Relaxed point defects in YRh3Be (Pm-3m)

Each is one defect in a periodic cell, named by the atoms that it adds and removes. Nearby atoms may have rearranged, and its site needn't be the most stable one. Unless it was free, the lattice is the bulk crystal's, which may come from another functional.

One Y vacancy (Be10Rh30Y9), relaxed in r2SCAN:
49
Lattice="8.4507 0 -4.2254 4.2254 0 8.4507 0 -8.4507 4.2254" pbc="T T T"
Rh 8.344 -1.718 -2.499
Rh 6.286 -6.372 0.048
Y 8.445 -4.244 -0.032
Rh 6.393 -2.107 -0.002
Y 4.305 -0.023 0.038
Rh 8.514 -7.506 0.905
Rh 6.275 -8.306 2.019
Rh 8.675 -2.154 2.04
Be 2.309 -6.439 2.137
Rh 4.454 -6.304 2.122
Rh 2.159 -4.28 2.138
Rh 6.291 -4.283 2.098
Be 2.042 -2.141 2.114
Rh 4.264 -2.089 2.145
Rh 6.337 0.001 2.112
Rh 10.469 -0.037 2.138
Be 9.741 -6.289 2.191
Be 7.309 -6.24 2.151
Be 6.514 -2.149 2.161
Rh 6.283 -6.316 4.134
Rh 10.427 -2.099 4.137
Y 8.431 -8.381 4.157
Rh 10.63 -6.35 4.195
Y 8.433 -4.284 4.208
Y 4.241 -4.165 4.241
Rh 2.247 -6.35 4.312
Rh 2.043 -2.099 4.254
Rh 6.391 -2.133 4.315
Y 4.243 -0.068 4.292
Rh 2.205 -8.412 6.311
Rh 8.41 -6.36 6.304
Be 6.16 -6.3 6.288
Be 10.632 -6.309 6.335
Rh 2.112 -4.225 6.337
Rh 10.514 -4.169 6.311
Be 2.933 -2.16 6.258
Be 5.365 -2.209 6.298
Rh 8.22 -2.145 6.327
Be 10.364 -2.011 6.312
Rh 3.998 -6.296 6.409
Rh 6.383 -4.166 6.351
Rh 6.399 -0.143 6.43
Rh 4.16 -0.943 7.544
Y 8.369 -8.426 8.41
Y 8.45 -4.225 8.45
Rh 6.387 -2.077 8.401
Rh 6.28 -6.342 8.451
Y 4.229 -4.205 8.481
Rh 4.33 -6.731 10.948
